Relaxed structures: Fm-3m HfB12(100) on R-3m Sb2Te3(0001)

3 cells of HfB12(100) on 5 of Sb2Te3(0001), with [001] along [10-10]; the film is strained by +0.7% and −3.1% in the plane and +0.8% along its normal. The learned potential PET-MAD placed the film on the substrate, for up to three pairs of terminations. DFT then relaxed up to 6 Å on each side of the interface, with the rest of the substrate held and the rest of the film rigid, and the same atoms of each slab alone.

The interface (108 B, 9 Hf, 30 Sb and 45 Te atoms), relaxed in r2SCAN+rVV10:
192
Lattice="0 7.4168 0 -10.7052 -3.7084 0 0 0 53.76" pbc="T T F"
Te -8.559 0 6.588
Te -4.277 0 6.588
Te -10.701 3.709 6.588
Te -6.418 3.709 6.588
Te -2.136 3.709 6.588
Sb -8.56 -2.469 8.28
Sb -10.701 1.239 8.28
Sb -6.419 1.239 8.28
Sb -2.137 1.239 8.28
Sb -4.278 4.948 8.28
Te -10.703 -1.234 10.252
Te -6.421 -1.234 10.252
Te -8.562 2.474 10.252
Te -4.28 2.474 10.252
Te -2.139 6.183 10.252
Sb -8.564 0 12.219
Sb -4.282 0 12.219
Sb 0 0 12.219
Sb -6.423 3.708 12.219
Sb -2.141 3.708 12.219
Te -8.564 -2.472 13.921
Te -6.423 1.236 13.921
Te -2.141 1.236 13.921
Te -4.282 4.944 13.921
Te 0 4.944 13.921
Te -6.423 -1.236 16.95
Te -8.564 2.472 16.95
Te -4.282 2.472 16.95
Te 0 2.472 16.95
Te -2.141 6.181 16.95
Sb -8.564 0 18.651
Sb -4.282 0 18.651
Sb 0 0 18.651
Sb -6.423 3.708 18.651
Sb -2.141 3.708 18.651
Te -8.564 -2.472 20.624
Te -6.423 1.236 20.624
Te -2.141 1.236 20.624
Te -4.282 4.944 20.624
Te 0 4.944 20.624
Sb -6.423 -1.236 22.598
Sb -8.564 2.472 22.598
Sb -4.282 2.472 22.598
Sb 0 2.472 22.598
Sb -2.141 6.181 22.598
Te -8.564 0 24.299
Te -4.282 0 24.299
Te 0 0 24.299
Te -6.423 3.708 24.299
Te -2.141 3.708 24.299
Te -8.564 -2.472 27.328
Te -6.423 1.236 27.328
Te -2.141 1.236 27.328
Te -4.282 4.944 27.328
Te 0 4.944 27.328
Sb -6.423 -1.236 29.029
Sb -8.564 2.472 29.029
Sb -4.282 2.472 29.029
Sb 0 2.472 29.029
Sb -2.141 6.181 29.029
Te -10.698 3.622 30.824
Te -6.366 3.686 31.004
Te -2.128 3.754 30.998
Te -8.619 0.008 31.109
Te -4.321 0.047 31.121
Sb -4.241 4.682 32.704
Sb -8.907 -2.357 32.871
Sb -6.322 1.147 32.991
Sb -1.114 1.191 33.175
Te -4.156 2.48 34.608
Sb -0.549 6.271 34.684
Te -6.951 -1.102 34.778
Te -3.335 -0.936 35.549
Te -8.176 2.847 35.552
Te -0.432 2.944 35.693
B -2.814 0.436 37.345
B -2.868 5.164 37.347
B -10.145 -2.132 37.429
B -8.852 1.554 37.387
B -6.452 1.898 37.447
B -6.412 3.699 37.418
B -1.689 3.966 37.447
B -8.903 4.118 37.383
B -10.041 0.364 37.478
B -1.61 1.627 37.452
B -5.48 0.582 37.635
B -5.462 5.032 37.611
Hf -7.652 -0.864 37.729
Hf -4.102 2.803 37.776
Hf -0.557 6.533 37.783
B -5.388 -0.9 38.475
B -2.851 -0.899 38.584
B -4.071 0.429 38.554
B -8.941 2.832 38.624
B -7.683 4.158 38.594
B -4.082 5.2 38.58
B -9.979 -0.886 38.679
B -7.693 1.52 38.655
B -1.727 2.812 38.723
B -0.517 4.114 38.71
B -0.51 1.55 38.753
B -6.569 2.829 38.872
B -7.649 -2.142 39.866
B -8.879 -0.893 39.933
B -6.413 -0.887 39.864
B -7.651 0.369 39.889
B -0.525 0.364 39.931
B -4.089 1.531 39.876
B -10 2.82 39.926
B -2.873 2.816 39.931
B -4.083 4.097 39.886
B -0.532 5.269 39.919
B -1.776 6.523 39.916
B -5.322 2.817 39.982
B -10.002 -3.349 41.183
B -8.841 -2.157 41.169
B -6.441 -2.126 41.151
B -6.429 0.339 41.158
B -8.848 0.362 41.175
B -1.738 0.352 41.185
B -5.26 1.52 41.184
B -10.012 1.566 41.178
B -2.898 1.553 41.175
Hf -0.506 2.824 41.239
B -5.259 4.106 41.186
B -2.89 4.079 41.18
B -1.74 5.275 41.184
Hf -4.057 -0.891 41.312
Hf -7.671 2.802 41.253
B -8.862 -0.893 42.446
B -6.433 -0.894 42.442
B -10.002 2.814 42.442
B -5.294 2.815 42.446
B -2.865 2.814 42.442
B -1.726 6.523 42.446
B -7.648 -2.16 42.456
B -7.648 0.368 42.463
B -0.511 0.368 42.463
B -4.08 1.548 42.456
B -4.079 4.077 42.463
B -0.511 5.257 42.456
B -10.025 -0.895 43.66
B -5.268 -0.895 43.656
B -2.888 -0.895 43.66
B -4.079 0.389 43.655
B -7.648 1.529 43.657
B -0.511 1.529 43.657
B -8.836 2.814 43.656
B -6.457 2.813 43.66
B -1.7 2.814 43.656
B -7.647 4.098 43.655
B -0.51 4.098 43.655
B -4.079 5.237 43.657
Hf -7.648 -0.896 44.685
Hf -4.079 2.812 44.685
Hf -0.511 6.521 44.685
B -10.037 -2.167 44.935
B -10.039 0.378 44.938
B -5.255 0.375 44.938
B -2.903 0.378 44.938
B -8.827 1.545 44.936
B -6.469 1.542 44.935
B -1.691 1.545 44.936
B -8.824 4.083 44.938
B -6.471 4.086 44.938
B -1.687 4.083 44.938
B -2.9 5.25 44.935
B -5.259 5.254 44.936
B -9.795 -0.894 46.124
B -5.5 -0.893 46.132
B -2.659 -0.894 46.124
B -9.068 2.815 46.132
B -6.227 2.815 46.124
B -1.931 2.815 46.132
B -7.647 1.885 46.349
B -0.51 1.885 46.349
B -4.079 5.593 46.349
B -4.077 0.036 46.354
B -7.646 3.745 46.354
B -0.509 3.745 46.354
B -8.459 -0.899 47.121
B -6.84 -0.896 47.123
B -10.408 2.812 47.123
B -4.891 2.809 47.121
B -3.271 2.812 47.123
B -1.322 6.518 47.121
B -7.648 -2.308 47.204
B -7.649 0.518 47.188
B -0.512 0.518 47.188
B -4.08 1.4 47.204
B -4.08 4.226 47.188
B -0.511 5.108 47.204

The strained slab of Fm-3m HfB12(100) alone (108 B and 9 Hf atoms), relaxed in r2SCAN+rVV10:
117
Lattice="0 7.4168 0 -10.7052 -3.7084 0 0 0 23.04" pbc="T T F"
B -1.729 1.994 6.599
B -1.716 3.726 6.606
B -8.617 1.843 6.692
B -6.667 1.846 6.696
B -8.61 3.857 6.682
B -6.664 3.857 6.692
B -2.645 0.637 6.82
B -2.653 5.07 6.838
B -9.767 -2.341 6.913
B -9.771 0.623 6.907
B -5.508 0.648 6.891
B -5.517 5.066 6.883
Hf -7.606 -0.85 7.104
Hf -4.056 2.857 7.091
Hf -0.452 6.552 7.053
B -2.782 -0.853 7.687
B -9.892 -0.858 7.809
B -5.328 -0.853 7.759
B -4.067 0.489 7.781
B -0.478 1.497 7.806
B -0.466 4.199 7.826
B -4.077 5.221 7.78
B -7.639 1.566 8.091
B -8.835 2.853 8.101
B -6.427 2.854 8.099
B -1.523 2.852 8.114
B -7.631 4.144 8.087
B -0.537 0.405 9.134
B -0.538 5.3 9.145
B -1.788 6.562 9.129
B -7.622 -2.076 9.227
B -8.889 -0.855 9.202
B -6.345 -0.853 9.191
B -7.621 0.368 9.227
B -4.028 1.566 9.154
B -10.013 2.856 9.235
B -5.248 2.854 9.235
B -2.784 2.856 9.245
B -4.027 4.144 9.152
B -10.049 -3.274 10.444
B -1.719 0.375 10.436
B -10.041 1.578 10.446
Hf -7.638 2.835 10.404
B -1.732 5.338 10.44
B -8.883 -2.085 10.455
B -6.384 -2.081 10.459
B -8.875 0.377 10.457
B -6.382 0.378 10.459
B -5.236 1.577 10.455
B -2.874 1.576 10.468
B -5.228 4.134 10.454
B -2.877 4.139 10.471
Hf -4.07 -0.853 10.658
Hf -0.507 2.876 10.651
B -7.64 -2.118 11.738
B -8.854 -0.851 11.727
B -6.425 -0.852 11.724
B -7.64 0.41 11.745
B -0.503 0.41 11.745
B -4.072 1.59 11.738
B -9.994 2.856 11.724
B -5.286 2.857 11.727
B -2.857 2.856 11.724
B -4.071 4.119 11.745
B -0.503 5.298 11.738
B -1.718 6.565 11.727
B -10.017 -0.853 12.942
B -5.26 -0.853 12.938
B -2.881 -0.853 12.942
B -4.071 0.431 12.936
B -7.64 1.571 12.939
B -0.503 1.571 12.939
B -8.828 2.856 12.938
B -6.449 2.855 12.942
B -1.692 2.856 12.938
B -7.639 4.139 12.936
B -0.502 4.14 12.936
B -4.071 5.279 12.939
Hf -7.64 -0.854 13.966
Hf -4.071 2.854 13.966
Hf -0.503 6.563 13.966
B -10.029 -2.125 14.217
B -10.031 0.42 14.219
B -5.247 0.417 14.22
B -2.895 0.42 14.219
B -8.819 1.587 14.218
B -6.461 1.584 14.217
B -1.683 1.587 14.218
B -8.816 4.125 14.22
B -6.463 4.128 14.219
B -1.679 4.125 14.22
B -5.251 5.296 14.218
B -2.893 5.292 14.217
B -9.787 -0.852 15.406
B -5.492 -0.851 15.414
B -2.651 -0.852 15.406
B -9.06 2.857 15.414
B -6.219 2.857 15.406
B -1.923 2.857 15.414
B -4.069 0.078 15.635
B -7.639 1.927 15.631
B -0.502 1.927 15.631
B -7.638 3.787 15.635
B -0.501 3.787 15.635
B -4.071 5.635 15.631
B -8.451 -0.857 16.403
B -6.832 -0.854 16.405
B -10.4 2.854 16.405
B -4.883 2.851 16.403
B -3.263 2.854 16.405
B -1.314 6.559 16.403
B -7.64 -2.266 16.486
B -7.641 0.56 16.469
B -0.504 0.56 16.469
B -4.072 1.442 16.486
B -4.072 4.268 16.469
B -0.503 5.15 16.486

The interface (108 B, 9 Hf, 30 Sb and 45 Te atoms), relaxed in r2SCAN+rVV10:
192
Lattice="0 7.4168 0 -10.7052 -3.7084 0 0 0 53.76" pbc="T T F"
Te -8.559 0 6.763
Te -4.277 0 6.763
Te -10.701 3.709 6.763
Te -6.418 3.709 6.763
Te -2.136 3.709 6.763
Sb -8.56 -2.469 8.454
Sb -10.701 1.239 8.454
Sb -6.419 1.239 8.454
Sb -2.137 1.239 8.454
Sb -4.278 4.948 8.454
Te -10.703 -1.234 10.426
Te -6.421 -1.234 10.426
Te -8.562 2.474 10.426
Te -4.28 2.474 10.426
Te -2.139 6.183 10.426
Sb -8.564 0 12.394
Sb -4.282 0 12.394
Sb 0 0 12.394
Sb -6.423 3.708 12.394
Sb -2.141 3.708 12.394
Te -8.564 -2.472 14.095
Te -6.423 1.236 14.095
Te -2.141 1.236 14.095
Te -4.282 4.944 14.095
Te 0 4.944 14.095
Te -6.423 -1.236 17.124
Te -8.564 2.472 17.124
Te -4.282 2.472 17.124
Te 0 2.472 17.124
Te -2.141 6.181 17.124
Sb -8.564 0 18.825
Sb -4.282 0 18.825
Sb 0 0 18.825
Sb -6.423 3.708 18.825
Sb -2.141 3.708 18.825
Te -8.564 -2.472 20.799
Te -6.423 1.236 20.799
Te -2.141 1.236 20.799
Te -4.282 4.944 20.799
Te 0 4.944 20.799
Sb -6.423 -1.236 22.773
Sb -8.564 2.472 22.773
Sb -4.282 2.472 22.773
Sb 0 2.472 22.773
Sb -2.141 6.181 22.773
Te -8.564 0 24.474
Te -4.282 0 24.474
Te 0 0 24.474
Te -6.423 3.708 24.474
Te -2.141 3.708 24.474
Te -8.564 -2.472 27.503
Te -6.423 1.236 27.503
Te -2.141 1.236 27.503
Te -4.282 4.944 27.503
Te 0 4.944 27.503
Sb -6.423 -1.236 29.204
Sb -8.564 2.472 29.204
Sb -4.282 2.472 29.204
Sb 0 2.472 29.204
Sb -2.141 6.181 29.204
Te -6.418 3.732 31.094
Te -4.304 -0.007 31.246
Te -10.684 3.679 31.188
Te -2.158 3.688 31.19
Te -8.539 -0.008 31.264
Sb -6.429 1.36 33.138
Sb -8.544 -2.617 33.166
Sb -10.533 1.152 33.229
Sb -2.328 1.154 33.214
Sb -4.308 4.8 33.157
Te -6.422 -1.162 34.736
Te -10.636 -1.327 34.848
Te -2.223 6.096 34.841
Te -8.548 2.401 35.139
Te -4.282 2.401 35.134
B -6.427 -1.561 36.99
B -10.026 -0.801 36.964
B -2.834 -0.803 36.956
B -9.171 0.61 37.228
B -3.688 0.605 37.221
B -10.007 2.078 37.163
B -2.859 2.077 37.165
B -6.432 2.978 37.169
B -7.248 4.403 37.238
B -5.612 4.402 37.239
B -2.046 0.661 37.275
B -0.11 4.372 37.265
B -10.006 -2.066 38.038
B -6.428 -0.287 38.044
B -2.853 5.347 38.033
B -6.429 1.611 38.051
B -10.011 3.441 38.069
B -2.846 3.442 38.068
B -8.596 4.393 38.243
B -4.264 4.394 38.247
B -7.841 0.671 38.264
B -5.017 0.671 38.26
B -0.716 0.695 38.278
B -1.437 4.402 38.278
B -8.817 -1.764 39.454
B -7.626 -0.589 39.455
B -5.232 -0.587 39.458
B -7.61 1.943 39.473
B -5.245 1.943 39.467
B -0.46 1.96 39.474
B -8.796 3.134 39.47
B -4.061 3.131 39.466
B -1.653 3.138 39.479
B -4.034 5.654 39.457
B -1.694 5.67 39.469
B -0.502 6.845 39.475
Hf -10.007 0.711 39.771
Hf -2.846 0.713 39.776
Hf -6.428 4.366 39.778
B -9.99 -1.734 40.742
B -6.428 -0.619 40.719
B -6.426 1.966 40.744
B -9.999 3.098 40.725
B -2.86 3.098 40.725
B -2.864 5.683 40.743
B -8.81 -3.021 40.756
B -7.617 0.676 40.753
B -5.239 0.679 40.752
B -0.48 0.691 40.754
B -4.045 4.394 40.758
B -1.672 4.401 40.755
B -6.427 -1.759 41.943
B -9.996 -0.585 41.949
B -2.859 -0.585 41.949
B -9.995 1.949 41.943
B -2.858 1.949 41.943
B -6.427 3.123 41.949
B -8.785 0.685 41.961
B -4.07 0.684 41.958
B -1.648 0.685 41.961
B -7.638 4.392 41.958
B -5.216 4.393 41.961
B -0.501 4.392 41.958
Hf -9.996 -3.008 43.187
B -7.609 -1.778 43.234
B -5.245 -1.769 43.229
B -8.74 -0.557 43.2
B -4.114 -0.55 43.203
Hf -6.428 0.7 43.187
B -8.814 1.939 43.229
B -4.04 1.93 43.234
B -1.677 1.939 43.229
B -7.682 3.159 43.203
B -5.172 3.151 43.2
B -0.545 3.159 43.203
Hf -2.86 4.408 43.187
B -0.472 5.639 43.234
B -1.603 6.86 43.2
B -9.993 -0.61 44.405
B -2.856 -0.61 44.405
B -6.424 3.099 44.405
B -6.423 -1.8 44.541
B -8.743 0.658 44.471
B -4.105 0.654 44.494
B -1.607 0.658 44.471
B -9.991 1.909 44.541
B -2.854 1.909 44.541
B -7.674 4.363 44.494
B -5.175 4.366 44.471
B -0.537 4.363 44.494
B -9.995 -1.811 45.575
B -6.427 1.897 45.575
B -2.859 5.605 45.575
B -7.634 0.634 45.779
B -0.497 0.634 45.779
B -5.195 0.652 45.816
B -4.065 4.343 45.779
B -8.764 4.361 45.816
B -1.627 4.361 45.816
B -6.435 -0.75 45.891
B -10.003 2.958 45.891
B -2.866 2.958 45.891
Hf -9.964 0.588 46.524
Hf -2.827 0.588 46.524
Hf -6.396 4.296 46.524
B -4.976 -0.753 46.781
B -8.545 2.955 46.781
B -1.408 2.955 46.781
B -7.848 -0.68 46.858
B -4.279 3.029 46.858
B -0.711 6.737 46.858
B -9.114 -1.743 47.068
B -7.292 1.912 47.078
B -0.156 1.912 47.078
B -5.546 1.965 47.068
B -3.724 5.621 47.078
B -1.977 5.674 47.068

The strained slab of Fm-3m HfB12(100) alone (108 B and 9 Hf atoms), relaxed in r2SCAN+rVV10:
117
Lattice="0 7.4168 0 -10.7052 -3.7084 0 0 0 23.04" pbc="T T F"
B -6.453 -1.634 6.635
B -10.019 -0.711 6.62
B -2.882 -0.711 6.62
B -9.2 0.682 6.609
B -3.702 0.68 6.606
B -2.063 0.682 6.609
B -10.021 2.075 6.635
B -2.885 2.075 6.635
B -6.451 2.997 6.62
B -7.27 4.389 6.606
B -5.632 4.39 6.609
B -0.133 4.389 6.607
B -10.019 -2.085 7.448
B -6.45 1.623 7.448
B -2.882 5.331 7.448
B -6.451 -0.257 7.459
B -10.02 3.451 7.459
B -2.883 3.451 7.459
B -7.866 0.688 7.637
B -5.036 0.683 7.636
B -0.729 0.688 7.637
B -8.604 4.392 7.636
B -4.297 4.396 7.637
B -1.468 4.392 7.636
B -8.832 -1.761 8.846
B -7.658 -0.57 8.848
B -5.264 1.948 8.846
B -4.09 3.139 8.848
B -1.696 5.656 8.846
B -0.521 6.847 8.848
B -5.248 -0.57 8.851
B -7.632 1.948 8.851
B -0.495 1.948 8.851
B -8.817 3.139 8.851
B -1.68 3.139 8.851
B -4.064 5.657 8.851
Hf -10.02 0.694 9.17
Hf -2.884 0.694 9.17
Hf -6.452 4.402 9.17
B -8.837 -3.019 10.146
B -10.018 -1.732 10.122
B -6.452 -0.613 10.103
B -7.633 0.685 10.146
B -5.269 0.689 10.146
B -0.496 0.685 10.146
B -6.449 1.977 10.122
B -10.02 3.095 10.103
B -2.884 3.095 10.103
B -4.065 4.393 10.146
B -1.7 4.398 10.146
B -2.881 5.685 10.122
B -6.45 -1.757 11.324
B -10.019 -0.583 11.33
B -2.882 -0.583 11.33
B -8.808 0.687 11.341
B -4.093 0.686 11.338
B -1.671 0.687 11.341
B -10.018 1.951 11.324
B -2.881 1.951 11.324
B -6.451 3.125 11.33
B -7.661 4.394 11.338
B -5.24 4.395 11.341
B -0.524 4.394 11.338
Hf -10.02 -3.007 12.568
B -7.632 -1.776 12.615
B -5.269 -1.767 12.61
B -8.763 -0.555 12.581
B -1.626 -0.555 12.581
B -4.137 -0.548 12.584
Hf -6.451 0.702 12.568
B -8.837 1.941 12.61
B -4.064 1.932 12.615
B -1.7 1.941 12.61
B -7.705 3.161 12.584
B -5.195 3.153 12.581
B -0.569 3.161 12.584
Hf -2.883 4.41 12.568
B -0.495 5.641 12.615
B -10.016 -0.608 13.786
B -2.879 -0.608 13.786
B -6.447 3.101 13.786
B -6.446 -1.798 13.922
B -8.767 0.66 13.852
B -4.128 0.656 13.875
B -1.63 0.66 13.852
B -10.014 1.911 13.922
B -2.877 1.911 13.922
B -7.697 4.364 13.875
B -5.198 4.368 13.852
B -0.56 4.364 13.875
B -10.019 -1.81 14.955
B -6.45 1.899 14.955
B -2.882 5.607 14.955
B -7.657 0.636 15.16
B -0.52 0.636 15.16
B -5.218 0.654 15.196
B -4.089 4.345 15.16
B -8.787 4.363 15.196
B -1.65 4.363 15.196
B -6.458 -0.748 15.272
B -10.026 2.96 15.272
B -2.889 2.96 15.272
Hf -9.987 0.59 15.905
Hf -2.85 0.59 15.905
Hf -6.419 4.298 15.905
B -5 -0.751 16.161
B -7.871 -0.678 16.238
B -8.568 2.957 16.161
B -4.303 3.031 16.238
B -1.431 2.957 16.161
B -0.734 6.739 16.238
B -9.137 -1.741 16.449
B -5.569 1.967 16.449
B -2 5.676 16.449
B -7.316 1.914 16.459
B -0.179 1.914 16.459
B -3.747 5.622 16.459
